Relaxed point defects in PGa4Cu3S6 (R3)

Each is one defect in a periodic cell, named by the atoms that it adds and removes. Nearby atoms may have rearranged, and its site needn't be the most stable one. Unless it was free, the lattice is the bulk crystal's, which may come from another functional.

Cu in place of one S atom (Cu13Ga16P4S23, charge -2, atomic moments summing to 0.7 μB), loosely relaxed in r2SCAN:
56
Lattice="-4.979 -8.624 0 4.979 -8.624 0 0 -5.7493 12.2846" pbc="T T T"
S 0.718 -3.674 0.032
S -0.751 -13.565 0.092
S -1.41 -9.89 0.09
S 1.33 -7.331 0.146
S -2.19 -6.171 0.056
S 2.057 -11.121 0.21
Ga -0.083 -17.209 2.164
Ga -2.209 -6.154 2.348
Ga 0.716 -3.602 2.33
Cu -0.747 -13.599 2.389
Cu -1.404 -9.816 2.393
Ga 1.399 -7.414 2.401
Cu 2.097 -11.076 2.507
S -1.429 -15.636 3.147
S 1.371 -13.146 3.135
S -2.116 -11.88 3.105
S 4.276 -10.581 3.086
S -2.937 -8.214 3.074
P -0.021 -5.683 3.057
S 0.684 -9.405 3.237
Cu 1.608 -16.846 5.3
Ga 1.485 -13.174 5.448
Ga -2.136 -11.973 5.414
Cu 4.342 -10.442 5.37
Ga -0.137 -5.737 5.417
Cu -1.362 -15.557 5.459
Ga 0.442 -9.14 5.621
S 3.599 -12.486 6.038
P 0.032 -11.491 6.141
S -2.917 -13.953 6.181
S -3.486 -10.263 6.213
S 2.798 -8.964 6.198
S 0.695 -15.112 6.318
Cu -1.065 -7.584 6.478
S 3.373 -14.985 8.272
Cu 3.689 -12.704 8.328
Cu -2.697 -14.013 8.466
Ga 0.102 -11.616 8.463
Ga -3.428 -10.333 8.521
Ga 2.954 -9.123 8.456
Cu -0.481 -8.158 8.857
Ga 1.209 -15.116 9.025
S -4.182 -12.364 9.226
P 0.15 -17.267 9.261
S -0.603 -13.596 9.313
S 2.231 -11.184 9.286
S 1.593 -7.443 9.25
S -1.325 -10.076 9.403
Ga 2.399 -14.854 11.288
Ga 0.658 -20.922 11.525
Ga -3.526 -16.015 11.545
Ga 0.004 -17.311 11.6
Cu -0.751 -13.563 11.609
Cu 2.107 -11.118 11.587
Cu -1.468 -9.828 11.694
P 4.804 -14.405 12.102

Cu in place of one P atom (Cu13Ga16P3S24, charge +2), loosely relaxed in r2SCAN:
56
Lattice="-4.979 -8.624 0 4.979 -8.624 0 0 -5.7493 12.2846" pbc="T T T"
S 1.441 -7.342 0.046
S -2.137 -6.191 0.042
S 0.666 -3.637 0.045
S -0.693 -13.561 0.088
S 2.145 -11.093 0.098
S -1.402 -9.899 0.088
Ga 1.431 -7.444 2.346
Ga -2.199 -6.142 2.339
Ga 0.759 -3.636 2.343
Cu -0.701 -13.556 2.367
Cu 2.101 -11.115 2.383
Cu -1.389 -9.89 2.374
Ga -0.001 -17.243 2.963
S 1.403 -13.133 3.127
S -2.102 -11.91 3.118
S 4.227 -10.69 3.143
S 0.716 -9.452 3.123
S -2.799 -8.233 3.121
P 0.004 -5.738 3.067
S -1.426 -15.564 3.158
Ga 1.481 -13.166 5.427
Ga -2.183 -11.949 5.416
Cu 4.253 -10.737 5.45
Ga 0.705 -9.375 5.427
Cu -2.803 -8.223 5.423
Ga -0.002 -5.74 5.417
Cu -1.436 -15.559 5.473
P 0.009 -11.497 6.138
S -3.567 -10.257 6.135
S 2.871 -9.028 6.149
S 0.722 -15.205 6.153
S -2.879 -13.958 6.247
S -0.71 -7.761 6.231
S 3.579 -12.755 6.251
Ga 0.613 -15.121 8.429
Ga -3.454 -10.226 8.411
Ga 2.832 -9.143 8.422
Ga 0.001 -11.494 8.471
Cu -0.704 -7.803 8.546
Cu -2.881 -13.961 8.578
Cu 3.563 -12.752 8.577
P 0.011 -17.25 9.193
S 2.816 -14.79 9.235
S -4.254 -12.259 9.223
S 1.444 -7.42 9.212
S -0.726 -13.504 9.309
S 2.107 -11.101 9.317
S -1.385 -9.864 9.296
Cu -0.019 -5.752 10.434
Ga 0.716 -20.92 11.536
Ga 0.025 -17.268 11.538
Ga -3.49 -16.034 11.522
Ga 2.744 -14.797 11.534
Cu -0.701 -13.602 11.614
Cu 2.135 -11.02 11.629
Cu -1.462 -9.888 11.591

Cu in place of one P atom (Cu13Ga16P3S24, charge -2), relaxed in r2SCAN:
56
Lattice="-4.979 -8.624 0 4.979 -8.624 0 0 -5.7493 12.2846" pbc="T T T"
S -0.65 -13.57 0.014
Cu 4.971 -8.62 0.015
S 2.192 -11.014 0.071
S -1.169 -9.899 0.121
S 1.234 -7.226 0.102
S 0.74 -3.589 0.061
Ga -0.108 -17.52 2.234
Cu -0.767 -13.665 2.323
Ga -2.261 -6.261 2.271
Ga 0.669 -3.671 2.337
Cu 2.145 -11.158 2.351
Cu -1.422 -9.849 2.408
Ga 1.462 -7.414 2.374
S 1.361 -13.185 3.09
S -2.125 -11.942 3.074
S 0.737 -9.467 3.146
P -0.06 -5.786 3.073
S -1.404 -15.699 3.156
S -2.906 -8.254 3.151
S 4.21 -10.811 3.313
Cu -1.43 -15.614 5.435
Ga 1.442 -13.203 5.374
Ga -2.192 -11.939 5.363
Ga 0.735 -9.375 5.428
Cu -2.781 -8.177 5.42
Ga -0.033 -5.752 5.4
Cu 4.269 -10.75 5.583
P 0.003 -11.502 6.133
S -3.535 -10.226 6.124
S 0.704 -15.208 6.195
S -2.878 -13.969 6.171
S 3.527 -12.797 6.243
S 2.87 -9.04 6.227
S -0.688 -7.769 6.275
Ga -3.481 -10.242 8.416
Ga 0.746 -15.105 8.51
Cu -2.818 -14.015 8.468
Cu 3.518 -12.717 8.534
Ga -0.002 -11.48 8.488
Ga 2.776 -9.023 8.535
Cu -0.683 -7.763 8.593
S -4.237 -12.27 9.032
P 0.027 -17.232 9.206
S 2.836 -14.739 9.317
S -0.723 -13.503 9.281
S 2.103 -11.074 9.321
S -1.388 -9.845 9.291
S 1.452 -7.365 9.343
Ga 0.629 -21.081 11.311
Ga 0.135 -17.302 11.564
Cu -0.812 -13.548 11.589
Cu -1.397 -9.827 11.641
Ga 2.805 -14.496 11.716
Cu 2.153 -10.998 11.66
Ga -3.337 -15.793 11.774
S -2.197 -11.858 12.271

Cu in place of one P atom (Cu13Ga16P3S24, charge -4), loosely relaxed in r2SCAN:
56
Lattice="-4.979 -8.624 0 4.979 -8.624 0 0 -5.7493 12.2846" pbc="T T T"
S -0.736 -13.486 0.067
S 2.1 -11.104 0.073
S -1.384 -9.855 0.076
S 1.411 -7.405 0.06
S -2.114 -6.144 0.052
S 0.717 -3.689 0.069
Ga 0.001 -17.232 1.712
Ga 1.498 -7.387 2.319
Ga -2.175 -6.242 2.31
Ga 0.646 -3.621 2.327
Cu -0.774 -13.601 2.353
Cu 2.193 -11.141 2.36
Cu -1.423 -9.796 2.359
S -1.404 -15.653 3.132
S 1.394 -13.161 3.097
S -2.135 -11.879 3.098
S 4.284 -10.629 3.148
S 0.738 -9.447 3.111
S -2.888 -8.205 3.15
P -0.002 -5.754 3.086
Cu -1.466 -15.609 5.396
Ga 1.459 -13.191 5.366
Ga -2.205 -11.922 5.366
Cu 4.282 -10.754 5.413
Ga 0.734 -9.377 5.379
Cu -2.805 -8.198 5.414
Ga -0.002 -5.749 5.396
P 0.004 -11.498 6.123
S 2.881 -9.058 6.149
S 0.68 -15.193 6.156
S -2.871 -13.952 6.218
S 3.563 -12.773 6.228
S -3.555 -10.237 6.157
S -0.689 -7.773 6.233
Ga 0.701 -15.129 8.467
Ga 0.003 -11.49 8.485
Ga -3.502 -10.292 8.472
Ga 2.799 -9.074 8.462
Cu -2.892 -13.994 8.556
Cu 3.599 -12.793 8.575
Cu -0.671 -7.75 8.576
P 0.007 -17.246 9.213
S 2.78 -14.805 9.273
S -0.727 -13.502 9.283
S -4.237 -12.253 9.265
S 2.118 -11.113 9.293
S -1.38 -9.856 9.288
S 1.478 -7.444 9.275
Cu 0.011 -5.73 10.272
Ga -0.011 -17.23 11.61
Cu -0.712 -13.572 11.618
Cu 2.128 -11.109 11.64
Cu -1.426 -9.841 11.636
Ga -3.823 -15.657 12.042
Ga 3.277 -14.732 12.024
Ga 0.532 -21.323 12.053

Cu in place of one P atom (Cu13Ga16P3S24, charge +1, atomic moments summing to 0.7 μB), loosely relaxed in r2SCAN:
56
Lattice="-4.979 -8.624 0 4.979 -8.624 0 0 -5.7493 12.2846" pbc="T T T"
S -2.098 -6.163 0.039
S 0.698 -3.572 0.023
S -0.684 -13.609 0.064
S 2.137 -11.099 0.095
S -1.33 -9.923 0.093
S 1.361 -7.307 0.064
Cu -0.706 -13.563 2.342
Ga 1.398 -7.429 2.333
Ga -2.201 -6.141 2.327
Ga 0.75 -3.628 2.305
Cu 2.091 -11.121 2.37
Cu -1.389 -9.893 2.374
Ga -0.031 -17.246 2.864
S -1.443 -15.571 3.147
S 1.391 -13.141 3.126
S -2.11 -11.916 3.108
S 4.221 -10.691 3.143
S 0.714 -9.449 3.129
S -2.825 -8.237 3.097
P -0.011 -5.719 3.075
Ga 1.469 -13.18 5.424
Ga -2.188 -11.953 5.405
Cu 4.249 -10.748 5.449
Ga 0.701 -9.375 5.425
Cu -2.813 -8.218 5.407
Ga -0.02 -5.741 5.417
Cu -1.441 -15.576 5.46
P 0.004 -11.501 6.14
S -3.568 -10.261 6.127
S 2.865 -9.041 6.144
S 0.71 -15.21 6.166
S -2.885 -13.967 6.223
S -0.721 -7.764 6.237
S 3.564 -12.762 6.257
Ga -3.467 -10.235 8.415
Ga 2.819 -9.144 8.431
Ga 0.648 -15.133 8.465
Cu -2.878 -13.983 8.546
Ga -0.006 -11.504 8.481
Cu 3.561 -12.784 8.594
Cu -0.709 -7.782 8.569
P 0.004 -17.265 9.195
S -4.247 -12.271 9.214
S 1.453 -7.437 9.208
S 2.792 -14.802 9.282
S -0.737 -13.516 9.298
S 2.103 -11.113 9.315
S -1.391 -9.869 9.289
Cu 0.008 -5.728 10.461
Ga 0.058 -17.303 11.543
Ga 0.767 -20.972 11.554
Ga -3.452 -15.886 11.559
Cu -0.723 -13.618 11.608
Cu 2.121 -11.011 11.637
Cu -1.433 -9.856 11.598
Ga 2.861 -14.722 11.679

Cu in place of one P atom (Cu13Ga16P3S24, charge -1, atomic moments summing to 0.7 μB), relaxed in r2SCAN:
56
Lattice="-4.979 -8.624 0 4.979 -8.624 0 0 -5.7493 12.2846" pbc="T T T"
S -0.639 -13.644 0.03
S -2.102 -6.106 0.005
S 0.74 -3.515 0.029
Cu 0 -0.042 0.015
S 2.15 -11.087 0.104
S -1.2 -9.929 0.098
S 1.289 -7.234 0.106
Ga -0.213 -17.38 2.293
Cu -0.776 -13.638 2.331
Ga -2.261 -6.226 2.301
Ga 0.675 -3.612 2.319
Cu 2.116 -11.155 2.389
Cu -1.443 -9.835 2.39
Ga 1.418 -7.387 2.388
S 1.345 -13.177 3.112
S -2.132 -11.917 3.073
S 0.706 -9.446 3.13
S -2.952 -8.246 3.096
P -0.068 -5.73 3.073
S -1.455 -15.637 3.207
S 4.199 -10.748 3.273
Ga 1.447 -13.199 5.402
Ga -2.193 -11.936 5.362
Ga 0.713 -9.375 5.418
Cu -2.811 -8.198 5.38
Ga -0.039 -5.732 5.406
Cu -1.421 -15.603 5.497
Cu 4.256 -10.757 5.544
P 0.001 -11.502 6.134
S -3.552 -10.244 6.127
S 0.722 -15.212 6.219
S -2.884 -13.959 6.171
S 2.859 -9.046 6.197
S -0.719 -7.764 6.237
S 3.531 -12.779 6.273
Ga -3.476 -10.283 8.421
Ga 0.77 -15.125 8.54
Cu -2.791 -13.993 8.461
Ga 0.008 -11.488 8.485
Ga 2.807 -9.059 8.492
Cu -0.709 -7.771 8.549
Cu 3.532 -12.737 8.573
S -4.227 -12.307 9.112
P 0.04 -17.264 9.204
S 1.456 -7.379 9.231
S -0.701 -13.515 9.29
S 2.111 -11.076 9.324
S -1.385 -9.853 9.277
S 2.866 -14.757 9.377
Ga 0.799 -21.074 11.396
Ga 0.099 -17.356 11.552
Ga -3.302 -15.776 11.557
Cu -0.75 -13.584 11.599
Cu -1.372 -9.814 11.607
Cu 2.146 -10.97 11.662
Ga 2.761 -14.64 11.785

Cu in place of one P atom (Cu13Ga16P3S24, charge -3, atomic moments summing to 0.7 μB), relaxed in r2SCAN:
56
Lattice="-4.979 -8.624 0 4.979 -8.624 0 0 -5.7493 12.2846" pbc="T T T"
S -0.705 -13.507 0.045
S -2.137 -6.068 0.01
S 2.139 -11.079 0.063
S -1.248 -9.881 0.097
S 1.263 -7.315 0.073
S 0.762 -3.682 0.064
Ga -0.06 -17.403 2.196
Cu -0.771 -13.626 2.343
Cu 2.159 -11.156 2.349
Ga 1.476 -7.409 2.337
Ga -2.227 -6.249 2.275
Ga 0.668 -3.657 2.33
Cu -1.417 -9.83 2.385
S 1.374 -13.178 3.092
S -2.133 -11.904 3.093
S 0.744 -9.462 3.127
P -0.036 -5.777 3.074
S -1.432 -15.643 3.188
S -2.858 -8.223 3.194
S 4.233 -10.767 3.273
Ga 1.448 -13.201 5.371
Ga -2.202 -11.922 5.373
Ga 0.741 -9.383 5.405
Ga -0.014 -5.752 5.393
Cu -1.466 -15.603 5.455
Cu 4.281 -10.766 5.537
Cu -2.775 -8.173 5.456
P 0.003 -11.503 6.131
S 0.685 -15.201 6.178
S -2.884 -13.943 6.213
S 3.539 -12.801 6.242
S -3.541 -10.22 6.152
S 2.881 -9.058 6.192
S -0.666 -7.772 6.266
Ga 0.731 -15.114 8.489
Cu -2.843 -13.993 8.516
Cu 3.543 -12.728 8.541
Ga 0.004 -11.485 8.487
Ga -3.495 -10.26 8.453
Ga 2.781 -9.041 8.5
Cu -0.684 -7.776 8.583
S -4.244 -12.256 9.13
P 0.013 -17.233 9.209
S 2.815 -14.765 9.265
S -0.725 -13.502 9.281
S 2.113 -11.09 9.307
S -1.381 -9.852 9.285
S 1.462 -7.398 9.291
Ga 0.641 -21.03 11.481
Ga 0.067 -17.274 11.58
Cu -0.815 -13.545 11.588
Cu 2.148 -11.091 11.638
Cu -1.371 -9.797 11.62
Ga -3.453 -15.86 11.734
Ga 2.861 -14.627 11.688
Cu 4.976 -14.364 12.277

Cu in place of one Ga atom (Cu13Ga15P4S24, charge -2), loosely relaxed in r2SCAN:
56
Lattice="-4.979 -8.624 0 4.979 -8.624 0 0 -5.7493 12.2846" pbc="T T T"
S 1.402 -7.406 0.041
S -2.124 -6.142 0.044
S 0.715 -3.7 0.048
S -0.713 -13.522 0.085
S 2.099 -11.077 0.077
S -1.393 -9.887 0.078
Ga 0.007 -17.242 2.327
Ga 1.467 -7.442 2.325
Ga -2.21 -6.172 2.332
Ga 0.721 -3.63 2.341
Cu -0.712 -13.587 2.381
Cu 2.155 -11.095 2.369
Cu -1.419 -9.854 2.373
S -1.407 -15.632 3.145
S 1.41 -13.122 3.112
S -2.118 -11.905 3.13
S 0.718 -9.45 3.14
S -2.859 -8.218 3.14
P 0.001 -5.753 3.063
S 4.274 -10.64 3.151
Ga 1.419 -13.261 5.439
Ga -2.197 -11.936 5.445
Ga -0.023 -5.74 5.419
Cu -1.412 -15.585 5.45
Cu 4.253 -10.708 5.461
Ga 0.715 -9.387 5.457
Cu -2.853 -8.216 5.454
S 0.703 -15.216 6.197
S -2.885 -13.976 6.226
S 3.554 -12.748 6.215
P 0.004 -11.511 6.163
S -3.575 -10.264 6.193
S 2.857 -9.021 6.196
S -0.72 -7.767 6.227
Cu 0.716 -15.148 8.49
Cu -2.803 -13.976 8.539
Cu 3.55 -12.73 8.534
Ga -0.058 -11.547 8.536
Ga -3.558 -10.267 8.527
Ga 2.854 -9.079 8.526
Cu -0.724 -7.792 8.538
P 0.036 -17.166 9.168
S 2.854 -14.762 9.245
S -0.708 -13.525 9.296
S -4.264 -12.326 9.26
S 2.096 -11.101 9.286
S -1.413 -9.844 9.281
S 1.422 -7.402 9.253
Ga 0.708 -20.881 11.547
Ga 0 -17.259 11.467
Ga -3.495 -16.049 11.539
Ga 2.793 -14.816 11.464
Cu -0.733 -13.578 11.566
Cu 2.151 -11.121 11.583
Cu -1.441 -9.831 11.578
P -4.972 -14.379 12.28

Cu in place of one Ga atom (Cu13Ga15P4S24, charge -1, atomic moments summing to 0.9 μB), loosely relaxed in r2SCAN:
56
Lattice="-4.979 -8.624 0 4.979 -8.624 0 0 -5.7493 12.2846" pbc="T T T"
S 1.404 -7.41 0.033
S -2.123 -6.148 0.035
S 0.717 -3.701 0.042
S -0.717 -13.52 0.086
S 2.107 -11.085 0.081
S -1.393 -9.883 0.088
Ga 0.001 -17.243 2.334
Ga 1.465 -7.44 2.325
Ga -2.203 -6.174 2.331
Ga 0.716 -3.627 2.338
Cu -0.718 -13.585 2.383
Cu 2.156 -11.093 2.373
Cu -1.425 -9.849 2.383
S -1.411 -15.627 3.145
S 1.41 -13.126 3.095
S -2.125 -11.902 3.124
S 0.716 -9.449 3.133
S -2.865 -8.211 3.145
P 0.004 -5.75 3.064
S 4.272 -10.641 3.157
Ga 1.425 -13.248 5.407
Ga -2.199 -11.927 5.429
Ga 0.716 -9.387 5.442
Ga -0.016 -5.749 5.412
Cu -1.409 -15.575 5.454
Cu 4.247 -10.705 5.467
Cu -2.859 -8.202 5.456
P 0.005 -11.511 6.146
S 0.698 -15.197 6.202
S -2.884 -13.967 6.229
S 3.554 -12.756 6.206
S -3.58 -10.257 6.196
S 2.855 -9.015 6.2
S -0.723 -7.773 6.228
Cu 0.733 -15.135 8.497
Cu -2.821 -13.955 8.548
Cu 3.541 -12.749 8.525
Ga -0.034 -11.563 8.501
Ga -3.537 -10.252 8.515
Ga 2.851 -9.075 8.519
Cu -0.721 -7.808 8.547
P 0.034 -17.166 9.193
S 2.856 -14.784 9.245
S -0.722 -13.546 9.289
S -4.278 -12.313 9.254
S 2.102 -11.115 9.293
S -1.391 -9.866 9.289
S 1.422 -7.4 9.257
Ga -0.001 -17.259 11.5
Ga 2.799 -14.823 11.492
Ga 0.704 -20.877 11.554
Ga -3.494 -16.051 11.551
Cu -0.735 -13.583 11.558
Cu 2.148 -11.122 11.59
Cu -1.441 -9.839 11.583
P -4.968 -14.376 12.281

Ga in place of one S atom (Cu12Ga17P4S23, charge +1), loosely relaxed in r2SCAN:
56
Lattice="-4.979 -8.624 0 4.979 -8.624 0 0 -5.7493 12.2846" pbc="T T T"
S 1.41 -7.385 0.047
S -0.739 -13.55 0.119
S 2.136 -11.078 0.055
S -1.408 -9.869 0.133
S 0.717 -3.693 0.055
Ga -0.005 -17.233 2.328
Cu 2.23 -10.958 2.319
Ga 1.464 -7.39 2.331
Ga -2.164 -6.09 2.259
Ga 0.737 -3.594 2.342
Cu -0.692 -13.547 2.403
Cu -1.416 -9.794 2.43
S 1.459 -13 2.91
S -2.1 -11.865 3.125
S 0.744 -9.408 3.134
S -2.864 -8.126 3.116
P 0.016 -5.709 3.069
S -1.374 -15.578 3.16
S 4.304 -10.608 3.187
Ga 1.465 -13.209 5.159
Cu -2.633 -8.44 5.3
Cu -1.775 -15.674 5.356
Ga -2.161 -11.91 5.409
Ga 0.743 -9.407 5.427
Ga -0.024 -5.713 5.407
Cu 4.257 -10.759 5.482
Ga 0.659 -15.307 6.077
P 0.044 -11.539 6.129
S 3.514 -12.764 6.212
S -3.597 -10.258 6.215
S -0.701 -7.768 6.245
S -2.88 -13.932 6.276
S 2.899 -9.066 6.252
Ga 0.647 -15.263 8.527
Cu 3.545 -12.732 8.515
Ga 0.003 -11.556 8.488
Cu -2.822 -13.983 8.589
Ga -3.517 -10.308 8.551
Ga 2.774 -9.087 8.583
Cu -0.735 -7.821 8.56
S 2.827 -14.778 9.238
S -0.715 -13.557 9.328
S -4.285 -12.341 9.258
S 2.098 -11.125 9.315
S -1.384 -9.896 9.268
S 1.394 -7.396 9.282
P -0.03 -17.326 9.351
Ga 2.779 -14.802 11.522
Ga 0.705 -20.87 11.559
Ga -3.508 -16.047 11.582
Cu -0.708 -13.595 11.613
Cu 2.136 -11.104 11.602
Cu -1.414 -9.833 11.563
Ga -0.015 -17.271 11.66
P 4.973 -14.363 12.28
S -2.106 -11.89 12.27

Ga in place of one S atom (Cu12Ga17P4S23, charge +3), relaxed in r2SCAN:
56
Lattice="-4.979 -8.624 0 4.979 -8.624 0 0 -5.7493 12.2846" pbc="T T T"
S 1.402 -7.366 0.044
S -2.096 -6.118 0.009
S 0.725 -3.694 0.012
S -0.71 -13.508 0.092
S 2.122 -11.076 0.061
S -1.398 -9.855 0.052
Ga 0.013 -17.249 2.328
Cu 2.176 -11.107 2.341
Cu -1.388 -9.843 2.339
Ga 1.511 -7.423 2.325
Ga -2.169 -6.161 2.299
Ga 0.745 -3.617 2.302
Cu -0.706 -13.595 2.379
S 1.423 -13.134 3.087
S -2.092 -11.895 3.073
S 4.282 -10.65 3.142
S 0.727 -9.468 3.083
S -2.816 -8.222 3.138
P 0.023 -5.749 3.055
S -1.371 -15.629 3.16
Ga -2.133 -11.971 5.339
Ga 0.803 -9.514 5.341
Ga 1.532 -13.164 5.352
Cu 4.331 -10.694 5.426
Cu -3.202 -8.276 5.355
Ga 0.046 -5.556 5.352
Cu -1.426 -15.614 5.45
P 0.032 -11.559 6.139
S 0.731 -15.149 6.22
S -2.858 -13.979 6.231
S -3.513 -10.311 6.196
S 2.877 -9.055 6.166
S 3.601 -12.69 6.267
Ga -1.018 -7.848 6.428
Ga 0.692 -15.126 8.542
Cu -2.827 -13.978 8.517
Cu 3.552 -12.683 8.537
Ga 0.045 -11.544 8.479
Ga -3.561 -10.327 8.516
Ga 2.778 -9.08 8.483
Cu -0.796 -7.846 8.888
P -0.009 -17.248 9.209
S -1.413 -9.921 9.241
S 1.394 -7.382 9.209
S 2.843 -14.716 9.268
S -0.729 -13.516 9.303
S -4.259 -12.34 9.264
S 2.116 -11.09 9.319
Cu -1.419 -9.806 11.539
Ga 0.724 -20.844 11.568
Ga -0.007 -17.248 11.562
Ga -3.506 -16.038 11.555
Ga 2.797 -14.771 11.603
Cu -0.713 -13.57 11.598
Cu 2.166 -11.101 11.609
P -4.953 -14.347 12.281

Ga in place of one S atom (Cu12Ga17P4S23, charge -1), loosely relaxed in r2SCAN:
56
Lattice="-4.979 -8.624 0 4.979 -8.624 0 0 -5.7493 12.2846" pbc="T T T"
S -1.404 -9.865 0.035
S 0.746 -3.671 0.016
S -0.694 -13.509 0.075
S 2.116 -11.081 0.072
S 1.404 -7.342 0.053
S -2.103 -6.16 0.067
Ga 0.045 -17.223 2.335
Cu -1.362 -9.825 2.342
Ga 0.772 -3.619 2.322
Cu -0.67 -13.572 2.374
Cu 2.195 -11.12 2.381
Ga 1.466 -7.418 2.359
Ga -2.117 -6.167 2.368
S -1.367 -15.611 3.126
S 1.453 -13.15 3.115
S -2.065 -11.879 3.082
S 4.315 -10.622 3.108
S 0.777 -9.456 3.064
P 0.057 -5.696 3.075
S -2.804 -8.222 3.189
Cu -1.45 -15.549 5.415
Ga 1.536 -13.16 5.431
Ga -2.097 -11.98 5.392
Cu 4.281 -10.621 5.379
Ga 0.649 -9.224 5.443
Cu -3.198 -8.329 5.423
Ga -0.075 -5.816 5.472
P 0.076 -11.513 6.089
S 0.671 -15.16 6.191
S -2.86 -13.937 6.195
S 3.594 -12.607 6.197
S -3.564 -10.379 6.187
S 2.907 -8.991 6.154
Ga -1.026 -7.79 6.461
Ga 0.023 -11.547 8.405
Ga 2.788 -9.07 8.411
Ga 0.726 -15.163 8.479
Cu -2.811 -13.983 8.481
Cu 3.535 -12.715 8.478
Ga -3.519 -10.357 8.469
Cu -0.839 -7.949 8.849
P 0.011 -17.282 9.195
S 1.355 -7.398 9.176
S 2.845 -14.749 9.308
S -0.698 -13.553 9.282
S -4.28 -12.361 9.261
S 2.106 -11.081 9.282
S -1.434 -10.036 9.363
Ga 0.008 -17.243 11.535
Ga -3.514 -16.035 11.49
Ga 0.738 -20.861 11.552
Ga 2.768 -14.765 11.597
Cu -0.702 -13.572 11.579
Cu 2.171 -11.084 11.574
Cu -1.409 -9.837 11.646
P -4.955 -14.354 12.273

Ga in place of one S atom (Cu12Ga17P4S23, charge -3), loosely relaxed in r2SCAN:
56
Lattice="-4.979 -8.624 0 4.979 -8.624 0 0 -5.7493 12.2846" pbc="T T T"
S -2.12 -6.124 0.019
S -0.73 -13.533 0.079
S 2.109 -11.053 0.051
S -1.393 -9.902 0.067
S 0.711 -3.685 0.058
Ga 0.032 -17.198 2.336
Cu 2.187 -11.046 2.349
Ga 1.431 -7.413 2.301
Ga -2.228 -6.103 2.327
Cu -0.662 -13.581 2.374
Cu -1.384 -9.905 2.376
Ga 0.729 -3.614 2.369
S 1.44 -13.051 3.05
S -2.797 -8.221 3.04
S -1.448 -15.612 3.087
S -2.105 -11.933 3.131
S 4.295 -10.592 3.141
S 0.731 -9.427 3.126
P -0.014 -5.721 3.077
Cu -1.613 -15.635 5.34
Cu -2.625 -8.428 5.343
Cu 4.333 -10.624 5.447
Ga 1.411 -13.477 5.532
Ga -2.141 -12.075 5.471
Ga 0.66 -9.421 5.465
Ga -0.084 -5.662 5.464
Ga 0.62 -15.649 5.889
P 0.026 -11.559 6.098
S -3.478 -10.352 6.146
S -2.92 -14.07 6.237
S 3.569 -12.614 6.202
S 2.817 -9.058 6.164
S -0.678 -7.743 6.227
Ga 0.726 -14.958 8.137
Ga -0.051 -11.491 8.428
Ga -3.526 -10.232 8.447
Cu -2.827 -13.955 8.528
Cu 3.554 -12.674 8.49
Ga 2.838 -9.045 8.457
Cu -0.722 -7.775 8.521
P 0.025 -17.174 9.186
S -4.261 -12.276 9.246
S 2.888 -14.718 9.265
S -0.749 -13.451 9.334
S 2.08 -11.055 9.276
S -1.404 -9.824 9.267
S 1.419 -7.379 9.259
Ga 0.717 -20.859 11.535
Ga -0.002 -17.278 11.484
Ga -3.506 -16.043 11.543
Ga 2.795 -14.781 11.494
Cu -0.756 -13.596 11.595
Cu 2.133 -11.098 11.564
Cu -1.437 -9.817 11.563
P -4.966 -14.355 12.281
S 1.373 -13.136 12.282

Ga in place of one S atom (Cu12Ga17P4S23, charge +2, atomic moments summing to 0.7 μB), loosely relaxed in r2SCAN:
56
Lattice="-4.979 -8.624 0 4.979 -8.624 0 0 -5.7493 12.2846" pbc="T T T"
S -1.4 -9.853 0.047
S 1.405 -7.358 0.018
S -2.106 -6.133 0.037
S 0.733 -3.695 0.012
S -0.706 -13.509 0.084
S 2.116 -11.08 0.072
Ga 0.017 -17.255 2.332
Cu -1.387 -9.832 2.338
Ga 1.511 -7.431 2.294
Ga -2.171 -6.172 2.328
Ga 0.758 -3.623 2.305
Cu -0.698 -13.595 2.375
Cu 2.179 -11.114 2.358
P 0.04 -5.757 3.027
S -1.373 -15.631 3.146
S 1.426 -13.136 3.097
S -2.082 -11.891 3.068
S 4.293 -10.662 3.135
S 0.746 -9.453 3.057
S -2.824 -8.225 3.166
Ga -2.116 -11.95 5.342
Ga 0.783 -9.287 5.337
Ga 0.109 -5.691 5.335
Cu -1.429 -15.633 5.444
Ga 1.522 -13.123 5.373
Cu 4.302 -10.776 5.425
Cu -3.236 -8.259 5.389
P 0.047 -11.447 6.111
S 0.681 -15.102 6.223
S -2.816 -13.973 6.224
S -3.549 -10.327 6.189
S 2.921 -9.081 6.166
S 3.634 -12.791 6.254
Ga -1.125 -7.826 6.499
Ga 0.034 -11.519 8.448
Ga 0.69 -15.12 8.536
Cu -2.824 -13.979 8.515
Cu 3.554 -12.697 8.528
Ga -3.554 -10.33 8.504
Ga 2.789 -9.081 8.47
Cu -0.804 -7.861 8.906
P 0.001 -17.249 9.209
S 1.389 -7.387 9.194
S 2.835 -14.721 9.298
S -0.723 -13.5 9.292
S -4.261 -12.341 9.267
S 2.118 -11.094 9.295
S -1.426 -9.94 9.292
Ga -3.502 -16.047 11.539
Ga 0.724 -20.855 11.57
Ga -0.004 -17.244 11.558
Ga 2.79 -14.778 11.612
Cu -0.717 -13.565 11.588
Cu 2.174 -11.094 11.585
Cu -1.421 -9.823 11.585
P -4.949 -14.363 12.279
